Relaxed structures from a DFT study of a Si dangling bond (backed by three C) near the interface of SiO2 on the polar faces of 4H-SiC

They can include metastable forms and reference structures, such as a clean host or a free molecule. Learned potentials proposed many of the starting structures, and made any amorphous part.

A reaction's end (C91ClH9O64Si120), relaxed in r2SCAN:
285
Lattice="11.0972 0 0 -0.4268 11.089 0 -0.8096 0.6209 25.9901" pbc="T T T"
C 4.06 4.636 0.513
C 4.927 1.636 0.635
C 3.165 7.627 0.622
C 7.954 1.044 0.726
C 1.88 2.385 0.748
C 0.965 5.304 0.718
C 6.152 6.866 0.695
C 8.272 9.029 0.697
C 2.311 10.563 0.746
C 10.844 0.114 0.754
C 10.007 3.054 0.775
C 7.026 3.892 0.771
C 9.176 6.069 0.803
C 0.176 8.291 0.792
C 5.296 9.817 0.773
Si 3.62 2.898 1.227
Si 2.747 5.855 1.164
Si 6.589 2.177 1.339
Si 5.734 5.133 1.294
Si 7.848 7.324 1.345
Si 4.87 8.087 1.326
Si 1.888 8.82 1.332
Si 7.026 10.324 1.259
Si 1.452 0.663 1.368
Si 0.598 3.581 1.372
Si 8.731 4.32 1.38
Si -0.233 6.588 1.425
Si 9.977 9.502 1.369
Si 4.026 11.045 1.351
Si 9.626 1.367 1.484
C 2.739 5.845 3.118
C 1.458 0.67 3.249
C 6.583 2.153 3.226
C 3.609 2.899 3.155
C 5.719 5.114 3.191
C 7.865 7.321 3.227
C 4.867 8.074 3.209
C 1.893 8.808 3.221
C 9.99 9.523 3.25
C 7.023 10.314 3.18
C 4.023 11.038 3.23
C 9.591 1.39 3.319
C 0.608 3.611 3.252
C 8.725 4.358 3.253
C -0.233 6.574 3.278
Si 3.173 1.18 3.848
Si 5.298 3.388 3.834
Si 2.329 4.127 3.812
Si 7.428 5.596 3.847
Si 4.436 6.343 3.815
Si 1.485 7.075 3.842
Si 6.58 8.573 3.827
Si 6.159 0.43 3.85
Si 0.199 1.897 3.91
Si 8.287 2.634 3.88
Si 10.434 4.846 3.882
Si 9.571 7.806 3.88
Si 3.594 9.309 3.855
Si 0.607 10.029 3.871
Si 8.714 10.753 3.888
C 6.154 0.418 5.743
C 5.297 3.381 5.734
C 2.327 4.127 5.725
C 7.427 5.597 5.738
C 4.437 6.345 5.72
C 1.477 7.076 5.739
C 6.574 8.567 5.726
C 3.591 9.306 5.749
C 3.168 1.175 5.751
C 0.186 1.9 5.785
C 8.282 2.633 5.76
C 10.428 4.852 5.761
C 9.57 7.81 5.762
C 0.606 10.033 5.766
C 8.709 10.757 5.77
Si 1.465 0.671 6.398
Si 9.564 1.397 6.379
Si 6.57 2.139 6.369
Si 3.596 2.895 6.379
Si 0.624 3.631 6.375
Si 8.713 4.362 6.365
Si 5.712 5.112 6.352
Si 2.745 5.846 6.374
Si -0.232 6.581 6.365
Si 7.848 7.33 6.354
Si 4.867 8.069 6.361
Si 1.891 8.801 6.383
Si 9.995 9.534 6.392
Si 6.999 10.279 6.387
Si 4.02 11.028 6.381
C 8.712 4.359 8.242
C 5.704 5.114 8.234
C -0.233 6.586 8.243
C 7.841 7.337 8.228
C 1.459 0.675 8.289
C 9.56 1.395 8.252
C 6.562 2.129 8.251
C 3.592 2.889 8.28
C 0.625 3.633 8.254
C 2.737 5.846 8.273
C 4.864 8.068 8.256
C 1.886 8.802 8.275
C 9.992 9.539 8.277
C 6.995 10.283 8.278
C 4.015 11.024 8.278
Si 10.022 3.11 8.849
Si 6.972 3.861 8.829
Si 9.14 6.118 8.819
Si 7.856 0.921 8.908
Si 4.862 1.654 8.931
Si 1.888 2.407 8.924
Si 4.009 4.614 8.912
Si 1.031 5.35 8.91
Si 6.141 6.834 8.877
Si 3.166 7.569 8.911
Si 0.177 8.306 8.9
Si 8.277 9.05 8.898
Si 5.288 9.787 8.915
Si 2.312 10.528 8.912
Si -0.684 11.269 8.908
C 10.032 3.099 10.712
C 6.959 3.85 10.678
C 9.13 6.125 10.665
C 7.859 0.924 10.816
C 1.881 2.418 10.833
C 4.005 4.617 10.821
C 1.023 5.349 10.824
C 6.135 6.831 10.768
C 3.165 7.571 10.818
C 0.17 8.299 10.794
C 8.273 9.048 10.793
C 5.285 9.785 10.821
C 2.305 10.532 10.803
C -0.69 11.277 10.802
C 4.855 1.652 10.857
Si 8.708 4.358 11.096
Si 1.448 0.684 11.415
Si 6.582 2.162 11.436
Si 5.74 5.094 11.376
Si -0.295 6.562 11.393
Si 7.845 7.302 11.377
Si 1.876 8.809 11.417
Si 9.989 9.546 11.405
Si 6.997 10.283 11.435
Si 9.565 1.43 11.455
Si 3.577 2.905 11.496
Si 0.579 3.631 11.477
Si 2.732 5.852 11.463
Si 4.875 8.058 11.458
Si 4.001 11.001 11.48
C 8.72 4.343 12.816
C 5.776 5.075 13.248
C 1.453 0.689 13.272
C -0.335 6.535 13.295
C 7.845 7.271 13.267
C 1.859 8.807 13.296
C 9.989 9.56 13.283
C 6.995 10.282 13.321
C 9.56 1.459 13.44
C 6.593 2.167 13.356
C 3.564 2.925 13.448
C 2.74 5.876 13.395
C 4.888 8.045 13.396
C 4 10.979 13.409
C 0.542 3.642 13.452
Si 7.586 5.432 13.774
Si 9.528 7.816 13.842
Si 8.31 2.882 13.864
Si 5.333 3.402 13.94
Si 10.145 4.793 13.897
Si 4.533 6.29 13.94
Si 1.364 7.096 13.857
Si 0.593 10.06 13.899
Si 8.698 10.784 13.934
Si 6.15 0.43 13.969
Si 3.147 1.156 13.959
Si 0.203 1.886 14.013
Si 6.613 8.534 13.957
Si 3.547 9.208 14.045
Si 2.244 4.194 14.08
C 8.598 4.392 15.124
O 9.325 7.913 15.46
O 0.656 10.275 15.537
O 6.073 0.443 15.593
O 2.963 1.065 15.596
O 5.561 3.579 15.564
O 4.808 6.103 15.562
O 6.867 8.622 15.603
O 8.681 10.535 15.571
O 0.425 1.691 15.681
O 2.162 4.446 15.704
O 3.39 8.906 15.662
Cl 0.854 7.443 15.805
Si 8.372 9.034 16.133
Si 1.547 0.584 16.238
H 8.527 4.416 16.205
Si 5.231 4.845 16.518
O -0.242 5.057 16.738
H 10.368 1.67 17.045
H 10.262 5.758 17.035
Si 3.171 8.205 17.142
Si 6.263 0.761 17.152
Si 2.516 5.046 17.183
O 7.48 1.818 17.305
H -0.488 4.293 17.271
O 2.776 6.634 17.341
O 3.984 4.391 17.438
O 6.329 5.25 17.637
O 8.75 8.964 17.683
O 4.927 1.446 17.778
O 4.652 8.269 17.766
O 1.281 11.502 17.832
O 6.188 10.449 17.907
O 10.048 1.563 17.955
O 2.159 9.077 18.079
Si 8.627 2.161 18.388
O 1.661 4.494 18.44
O 8.77 3.788 18.526
O 9.01 6.479 18.686
Si 5.667 9.103 18.662
Si 8.441 7.993 18.933
Si 1.556 10.315 18.935
O 6.838 8.065 19.077
Si 4.646 2.192 19.197
Si 5.922 5.026 19.234
O 3.087 2.529 19.439
O 5.584 3.462 19.452
Si 8.736 5.086 19.504
H 4.852 5.911 19.683
O 0.139 10.027 19.655
O 8.181 1.467 19.779
Si 1.981 3.642 19.775
O 4.943 9.543 20.021
O 7.26 5.267 20.127
O 9.132 8.584 20.25
O 2.59 10.669 20.154
O 5.103 1.128 20.315
O 0.587 2.969 20.272
O 9.843 4.861 20.65
Si 4.13 10.751 20.69
Si -0.947 9.706 20.806
O 2.494 4.61 20.998
Si 8.689 1.164 21.279
Si -0.487 3.595 21.327
O 9.285 10.99 21.284
O 9.534 2.476 21.737
O 1.062 6.689 21.768
O -0.197 9.039 22.077
O 7.379 0.917 22.219
Si 1.658 5.249 22.234
O 4.54 10.654 22.255
O 0.405 4.229 22.544
Si 0.2 7.641 22.759
Si 5.64 11.532 23.078
O 9.96 6.809 23.194
O 2.508 5.544 23.576
O 5.229 1.593 23.815
O 8.825 4.468 24.09
O 1.132 7.92 24.058
O 4.094 3.71 24.218
O 9.758 2.037 24.314
O 5.082 5.993 24.317
O 3.931 8.184 24.265
O 6.668 8.261 24.271
O 2.381 10.116 24.327
O 8.712 10.375 24.326
O 6.169 10.678 24.331
O -0.003 11.25 24.321
O 2.627 1.581 24.352
Si 9.582 5.887 24.462
Si 3.682 5.183 24.631
Si 4.076 2.211 24.739
Si 5.317 7.52 24.818
Si 2.437 8.562 24.764
Si 7.317 9.676 24.837
Si 1.497 11.322 24.893
Si 9.63 11.631 24.881
Si 8.791 3.13 25.038
O 7.436 2.152 25.318
O -0.104 5.67 25.278
O 8.538 6.772 25.343
H 0.99 3.017 25.643
H 6.247 4.502 25.667
H -0.655 8.866 25.687
H 4.451 10.447 25.671

A reaction's end (C91ClH9O64Si120), relaxed in r2SCAN:
285
Lattice="11.0972 0 0 -0.4268 11.089 0 -0.8096 0.6209 25.9901" pbc="T T T"
C 4.069 4.632 0.493
C 4.94 1.63 0.65
C 3.179 7.629 0.623
C 7.969 1.041 0.731
C 0.98 5.302 0.72
C 6.164 6.863 0.694
C 8.282 9.028 0.694
C 10.858 0.113 0.756
C 1.893 2.383 0.755
C 10.021 3.052 0.777
C 7.042 3.89 0.772
C 9.191 6.067 0.812
C 0.191 8.29 0.798
C 5.312 9.817 0.78
C 2.325 10.562 0.755
Si 3.634 2.898 1.229
Si 2.764 5.854 1.161
Si 6.605 2.175 1.345
Si 5.746 5.129 1.286
Si 7.861 7.322 1.346
Si 4.886 8.086 1.328
Si 1.903 8.82 1.338
Si 7.042 10.322 1.266
Si 1.466 0.663 1.374
Si 0.613 3.58 1.377
Si 8.746 4.317 1.386
Si -0.217 6.586 1.429
Si 9.99 9.501 1.37
Si 4.042 11.042 1.361
Si 9.642 1.366 1.488
C 2.762 5.845 3.119
C 6.606 2.153 3.232
C 3.63 2.9 3.158
C 5.739 5.113 3.189
C 7.886 7.321 3.23
C 4.889 8.073 3.213
C 1.915 8.807 3.227
C 7.045 10.314 3.188
C 4.045 11.037 3.24
C 1.478 0.671 3.255
C 9.612 1.391 3.325
C 0.628 3.612 3.257
C 8.746 4.358 3.259
C -0.211 6.574 3.284
C 10.01 9.523 3.253
Si 5.321 3.389 3.838
Si 2.351 4.128 3.815
Si 4.46 6.342 3.819
Si 1.508 7.074 3.846
Si 6.603 8.573 3.833
Si 6.182 0.432 3.858
Si 3.195 1.18 3.852
Si 0.22 1.898 3.916
Si 8.31 2.635 3.887
Si 10.456 4.846 3.888
Si 7.449 5.596 3.851
Si 9.592 7.806 3.884
Si 3.618 9.308 3.861
Si 0.629 10.029 3.875
Si 8.737 10.754 3.894
C 5.326 3.385 5.741
C 2.354 4.129 5.73
C 7.456 5.6 5.744
C 4.468 6.345 5.727
C 1.505 7.077 5.744
C 6.605 8.569 5.735
C 6.184 0.422 5.753
C 3.196 1.176 5.755
C 0.213 1.902 5.792
C 8.311 2.637 5.769
C 10.456 4.854 5.768
C 9.598 7.811 5.768
C 3.621 9.306 5.755
C 0.634 10.033 5.771
C 8.738 10.761 5.777
Si 1.494 0.673 6.401
Si 9.592 1.402 6.389
Si 6.601 2.145 6.379
Si 3.625 2.897 6.382
Si 0.651 3.633 6.382
Si 8.742 4.367 6.377
Si 5.746 5.113 6.363
Si 2.775 5.847 6.378
Si -0.204 6.582 6.372
Si 7.88 7.33 6.365
Si 4.899 8.069 6.367
Si 1.92 8.802 6.384
Si 10.023 9.537 6.398
Si 7.03 10.283 6.395
Si 4.05 11.03 6.385
C 5.748 5.115 8.25
C 7.88 7.337 8.244
C 1.492 0.677 8.292
C 9.592 1.402 8.262
C 6.601 2.14 8.263
C 3.626 2.892 8.28
C 0.656 3.635 8.262
C 8.75 4.367 8.255
C 2.773 5.848 8.278
C -0.199 6.589 8.252
C 4.904 8.069 8.264
C 1.921 8.804 8.277
C 10.025 9.544 8.284
C 7.032 10.288 8.287
C 4.049 11.026 8.281
Si 9.179 6.118 8.844
Si 7.89 0.927 8.922
Si 4.901 1.659 8.929
Si 1.921 2.41 8.928
Si 10.051 3.118 8.869
Si 7.022 3.869 8.86
Si 4.052 4.614 8.91
Si 1.065 5.351 8.913
Si 6.183 6.837 8.893
Si 3.205 7.574 8.906
Si 0.211 8.311 8.9
Si 8.311 9.052 8.91
Si 5.326 9.792 8.917
Si 2.345 10.53 8.911
Si -0.653 11.276 8.914
C 10.065 3.107 10.731
C 7.026 3.865 10.718
C 9.181 6.131 10.7
C 7.892 0.934 10.832
C 4.901 1.657 10.844
C 1.917 2.42 10.83
C 4.06 4.611 10.817
C 1.065 5.352 10.829
C 6.186 6.837 10.791
C 3.21 7.577 10.818
C 0.208 8.309 10.794
C 8.31 9.052 10.807
C 5.328 9.793 10.819
C 2.342 10.533 10.808
C -0.658 11.285 10.806
Si 8.775 4.371 11.194
Si 1.48 0.689 11.413
Si 5.793 5.097 11.4
Si 2.787 5.844 11.42
Si -0.241 6.575 11.408
Si 7.899 7.306 11.417
Si 1.911 8.809 11.398
Si 10.023 9.558 11.409
Si 7.037 10.292 11.447
Si 9.596 1.44 11.475
Si 6.619 2.177 11.461
Si 3.623 2.893 11.48
Si 0.609 3.63 11.498
Si 4.926 8.072 11.457
Si 4.044 11.012 11.467
C 8.849 4.386 12.922
C 1.486 0.678 13.267
C 5.825 5.086 13.267
C -0.249 6.569 13.341
C 7.92 7.274 13.315
C 1.902 8.797 13.332
C 10.024 9.575 13.281
C 7.034 10.294 13.335
C 6.622 2.192 13.382
C 3.616 2.903 13.406
C 0.588 3.636 13.434
C 2.814 5.854 13.371
C 4.942 8.071 13.39
C 4.036 10.993 13.379
C 9.588 1.468 13.45
Si 1.465 7.054 13.654
Si 7.646 5.417 13.844
Si 3.176 1.152 13.948
Si 8.346 2.908 13.911
Si 4.605 6.321 13.924
Si 9.612 7.839 13.879
Si 0.614 10.065 13.901
Si 6.181 0.449 13.957
Si 0.234 1.895 13.998
Si 5.347 3.426 13.98
Si 2.298 4.132 14.003
Si 6.683 8.54 13.968
Si 3.608 9.247 14.017
Si 8.736 10.8 13.951
Si 10.265 4.827 14.181
C 8.471 4.319 15.223
O 4.863 6.24 15.546
O 9.546 7.984 15.511
O 0.685 10.224 15.543
O 6.036 0.448 15.569
O 2.966 1.038 15.579
O 5.379 3.664 15.623
O 2.348 4.289 15.619
O 6.977 8.58 15.605
O 3.379 9.035 15.631
O 8.727 10.535 15.586
O 0.431 1.67 15.658
O -0.094 5.284 15.668
Si 1.541 0.573 16.222
Si 8.466 9.026 16.153
H 8.276 4.299 16.294
H -0.678 5.102 16.41
Si 5.166 4.987 16.546
O 2.278 6.812 16.705
Si 2.362 5.172 16.97
Si 3.015 8.262 17.022
Si 6.149 0.723 17.141
H 10.349 1.751 17.068
O 7.372 1.753 17.356
O 3.864 4.867 17.505
O 4.805 1.425 17.727
O 6.281 5.269 17.681
O 8.697 8.941 17.725
O 1.633 0.454 17.823
O 4.424 8.085 17.789
O 5.955 10.351 17.822
O 9.957 1.515 17.92
H 0.17 7.246 18.014
O 2.055 9.163 17.967
O 1.462 4.553 18.168
Si 8.556 2.127 18.391
O 8.678 3.748 18.558
Si 5.461 9.02 18.61
O 8.782 6.452 18.712
Si 1.422 10.336 18.913
Si 8.289 7.979 18.959
O 6.678 8.054 19.04
Si 4.473 2.199 19.116
O 2.916 2.611 19.214
Cl 0.49 7.072 19.245
Si 5.81 5.023 19.26
O 5.403 3.467 19.375
Si 1.818 3.741 19.546
Si 8.601 5.051 19.526
O -0.017 10.075 19.6
O 8.139 1.401 19.777
H 4.788 5.936 19.753
O 4.747 9.526 19.951
O 0.447 3.068 20.095
O 7.133 5.164 20.19
O 2.429 10.637 20.168
O 4.872 1.153 20.276
O 8.952 8.608 20.28
O 9.702 4.879 20.69
Si 3.988 10.747 20.66
O 2.376 4.679 20.784
Si 10.051 9.681 20.789
Si 8.653 1.145 21.281
Si -0.557 3.612 21.26
O 9.235 10.967 21.342
O 9.516 2.457 21.707
O 1.083 6.692 21.816
O -0.229 9 22.017
Si 1.654 5.214 22.147
O 7.327 0.927 22.206
O 4.5 10.649 22.198
O 0.406 4.192 22.452
Si 0.196 7.647 22.767
Si 5.603 11.496 23.051
O 9.966 6.808 23.207
O 2.553 5.432 23.478
O 5.2 1.526 23.836
O 8.842 4.462 24.095
O 1.137 7.952 24.057
O 4.183 3.693 24.243
O 9.771 2.033 24.311
O 5.084 5.996 24.298
O 3.94 8.186 24.263
O 6.691 8.234 24.278
O 2.408 10.136 24.336
O 8.712 10.378 24.33
O 6.156 10.627 24.285
O 0.007 11.234 24.329
O 2.614 1.609 24.375
Si 9.597 5.879 24.47
Si 3.698 5.161 24.595
Si 4.084 2.197 24.758
Si 5.326 7.515 24.814
Si 2.45 8.578 24.766
Si 7.321 9.666 24.828
Si 1.505 11.331 24.903
Si 9.639 11.627 24.881
Si 8.804 3.123 25.039
O 7.45 2.141 25.32
O -0.083 5.668 25.279
O 8.557 6.764 25.355
H 1.002 3.016 25.65
H 6.264 4.496 25.668
H -0.636 8.864 25.693
H 4.471 10.451 25.677

A reaction's end (C91ClH9O64Si120), relaxed in r2SCAN:
285
Lattice="11.0972 0 0 -0.4268 11.089 0 -0.8096 0.6209 25.9901" pbc="T T T"
C 4.07 4.631 0.508
C 4.935 1.632 0.635
C 3.174 7.622 0.613
C 10.854 0.109 0.749
C 7.965 1.039 0.722
C 1.891 2.381 0.746
C 0.976 5.3 0.715
C 6.162 6.861 0.69
C 8.279 9.025 0.689
C 2.321 10.558 0.744
C 10.018 3.05 0.772
C 7.038 3.888 0.766
C 9.188 6.065 0.802
C 0.187 8.287 0.788
C 5.306 9.814 0.771
Si 3.63 2.895 1.226
Si 2.759 5.851 1.16
Si 6.6 2.173 1.334
Si 5.745 5.128 1.288
Si 7.858 7.319 1.34
Si 4.881 8.083 1.32
Si 1.899 8.816 1.328
Si 7.036 10.319 1.256
Si 4.037 11.04 1.349
Si 1.463 0.659 1.365
Si 0.61 3.577 1.369
Si 8.742 4.316 1.377
Si -0.221 6.584 1.422
Si 9.987 9.497 1.363
Si 9.637 1.362 1.48
C 2.754 5.842 3.114
C 1.472 0.667 3.246
C 6.598 2.15 3.221
C 3.624 2.896 3.152
C 0.623 3.608 3.248
C 8.74 4.355 3.25
C 5.734 5.111 3.186
C 7.88 7.318 3.222
C 4.881 8.071 3.204
C 1.909 8.804 3.217
C 10.004 9.52 3.245
C 7.038 10.311 3.177
C 4.038 11.035 3.228
C 9.606 1.387 3.315
C -0.217 6.571 3.275
Si 6.175 0.428 3.846
Si 3.188 1.177 3.844
Si 5.314 3.385 3.83
Si 2.344 4.125 3.809
Si 7.443 5.593 3.844
Si 4.452 6.34 3.812
Si 1.501 7.072 3.838
Si 6.595 8.57 3.823
Si 0.214 1.895 3.906
Si 8.303 2.631 3.876
Si 10.45 4.843 3.878
Si 9.586 7.803 3.875
Si 3.61 9.306 3.851
Si 0.623 10.025 3.866
Si 8.73 10.75 3.884
C 6.174 0.417 5.739
C 3.188 1.173 5.747
C 5.317 3.381 5.731
C 2.347 4.126 5.721
C 7.446 5.596 5.735
C 4.457 6.344 5.716
C 1.497 7.074 5.735
C 6.594 8.566 5.723
C 3.611 9.304 5.746
C 0.204 1.898 5.781
C 8.301 2.632 5.757
C 10.447 4.85 5.757
C 9.589 7.808 5.758
C 0.625 10.03 5.761
C 8.728 10.755 5.765
Si 5.732 5.112 6.35
Si 1.485 0.67 6.391
Si 9.583 1.396 6.374
Si 6.59 2.138 6.365
Si 3.616 2.894 6.375
Si 0.644 3.63 6.37
Si 8.732 4.362 6.362
Si 2.766 5.845 6.37
Si -0.212 6.579 6.361
Si 7.868 7.329 6.352
Si 4.888 8.068 6.359
Si 1.911 8.799 6.378
Si 10.014 9.533 6.387
Si 7.019 10.278 6.383
Si 4.041 11.027 6.377
C 9.581 1.394 8.247
C 6.585 2.129 8.248
C 0.648 3.633 8.249
C 8.735 4.361 8.24
C 5.728 5.115 8.233
C -0.209 6.586 8.238
C 7.865 7.336 8.227
C 1.482 0.675 8.28
C 3.616 2.89 8.275
C 2.761 5.845 8.269
C 4.89 8.067 8.254
C 1.911 8.801 8.27
C 10.015 9.539 8.272
C 7.018 10.282 8.275
C 4.039 11.024 8.273
Si 10.044 3.109 8.843
Si 6.995 3.861 8.827
Si 9.166 6.119 8.818
Si 7.879 0.92 8.905
Si 4.885 1.655 8.927
Si 1.913 2.406 8.917
Si 4.034 4.614 8.91
Si 1.056 5.351 8.905
Si 6.167 6.835 8.878
Si 3.192 7.569 8.907
Si 0.201 8.305 8.894
Si 8.3 9.05 8.896
Si 5.312 9.787 8.913
Si 2.336 10.53 8.904
Si -0.66 11.27 8.9
C 10.056 3.098 10.705
C 6.985 3.853 10.677
C 9.164 6.126 10.667
C 7.883 0.924 10.814
C 1.911 2.417 10.825
C 4.034 4.618 10.821
C 1.053 5.35 10.818
C 6.167 6.833 10.774
C 3.196 7.572 10.812
C 0.197 8.301 10.786
C 8.299 9.05 10.792
C 5.312 9.787 10.82
C 2.332 10.536 10.79
C -0.663 11.278 10.792
C 4.882 1.655 10.854
Si 8.735 4.359 11.088
Si 1.476 0.682 11.406
Si 9.591 1.427 11.447
Si 6.607 2.164 11.434
Si 5.769 5.097 11.38
Si -0.257 6.567 11.395
Si 7.88 7.304 11.383
Si 1.905 8.813 11.402
Si 10.017 9.549 11.396
Si 7.023 10.283 11.438
Si 3.605 2.907 11.495
Si 0.608 3.628 11.456
Si 2.762 5.854 11.463
Si 4.904 8.061 11.459
Si 4.026 11.005 11.474
C 8.74 4.342 12.81
C 1.479 0.686 13.263
C 5.809 5.082 13.257
C -0.289 6.538 13.304
C 7.893 7.272 13.281
C 1.894 8.816 13.264
C 10.019 9.565 13.268
C 7.022 10.282 13.328
C 9.585 1.454 13.428
C 6.62 2.171 13.357
C 0.57 3.634 13.419
C 2.769 5.881 13.388
C 4.92 8.051 13.401
C 4.024 10.988 13.4
C 3.591 2.928 13.457
Si 10.187 4.788 13.842
Si 7.623 5.434 13.782
Si 9.583 7.827 13.845
Si 8.344 2.872 13.856
Si 5.362 3.41 13.949
Si 4.556 6.297 13.939
Si 1.407 7.123 13.879
Si 0.625 10.051 13.889
Si 8.729 10.78 13.94
Si 6.172 0.433 13.966
Si 3.166 1.155 13.961
Si 0.227 1.881 13.995
Si 6.653 8.53 13.962
Si 3.566 9.22 14.027
Si 2.26 4.199 14.059
C 8.652 4.365 15.124
O 1.162 7.504 15.443
O 9.481 7.963 15.472
O 0.663 10.253 15.528
O 6.077 0.46 15.586
O 2.96 1.051 15.594
O 5.596 3.604 15.575
O 4.815 6.121 15.569
O 6.949 8.579 15.602
O 3.375 8.944 15.643
O 8.713 10.526 15.578
O 0.43 1.691 15.659
O 2.079 4.442 15.687
H 0.487 7.014 15.934
Si 8.443 9.017 16.145
Si 1.532 0.573 16.223
H 8.57 4.365 16.206
Si 5.245 4.867 16.525
Cl -0.511 5.561 16.984
H 10.376 1.858 17.085
Si 2.499 5.043 17.146
Si 3.048 8.208 17.079
Si 6.213 0.765 17.154
O 2.593 6.647 17.243
O 7.437 1.802 17.351
O 3.963 4.418 17.401
O 4.868 1.465 17.747
O 6.293 5.262 17.692
O 8.726 8.926 17.712
O 4.507 8.231 17.774
O 1.232 11.506 17.822
O 6.063 10.429 17.891
O 10.02 1.656 17.962
H -0.005 6.106 18.032
O 2.02 9.058 18.022
Si 8.582 2.18 18.429
O 1.652 4.51 18.422
Si 5.535 9.086 18.639
O 8.612 3.794 18.659
O 8.869 6.526 18.914
Si 1.47 10.302 18.912
Si 8.324 8.042 19.003
O 6.721 8.076 19.056
Si 4.563 2.178 19.174
Si 5.827 5.022 19.276
O 2.997 2.501 19.404
O 5.474 3.459 19.459
Si 8.601 5.093 19.632
O 0.049 10.019 19.629
H 4.738 5.907 19.675
O 8.187 1.391 19.788
Si 1.921 3.637 19.759
O 4.837 9.516 20.015
O 2.504 10.639 20.138
O 7.114 5.247 20.244
O 5.018 1.106 20.284
O 0.506 3.017 20.255
O 8.958 8.727 20.305
O 9.755 4.89 20.737
Si 4.046 10.735 20.682
Si -1 9.738 20.828
O 2.467 4.581 20.986
Si 8.672 1.164 21.306
Si -0.544 3.617 21.352
O 9.333 11.051 21.384
O 9.465 2.509 21.756
O 1.058 6.668 21.756
O -0.209 9.01 22.04
O 7.344 0.898 22.214
Si 1.65 5.228 22.233
O 4.486 10.658 22.242
O 0.391 4.219 22.556
Si 0.203 7.631 22.744
Si 5.608 11.509 23.068
O 9.966 6.805 23.195
O 2.512 5.527 23.566
O 5.223 1.572 23.826
O 1.146 7.923 24.032
O 8.836 4.463 24.09
O 4.103 3.701 24.214
O 9.777 2.035 24.312
O 5.085 5.985 24.31
O 3.942 8.18 24.258
O 6.684 8.242 24.267
O 2.394 10.115 24.326
O 8.705 10.38 24.321
O 6.149 10.643 24.309
O 0.002 11.229 24.321
O 2.621 1.582 24.354
Si 9.594 5.881 24.462
Si 3.687 5.175 24.624
Si 4.074 2.205 24.741
Si 5.327 7.511 24.811
Si 2.447 8.559 24.754
Si 7.316 9.668 24.827
Si 1.502 11.316 24.892
Si 9.636 11.625 24.876
Si 8.804 3.123 25.035
O 7.453 2.139 25.312
O -0.09 5.669 25.275
O 8.551 6.766 25.343
H 1.001 3.014 25.641
H 6.26 4.5 25.661
H -0.643 8.86 25.682
H 4.462 10.445 25.669
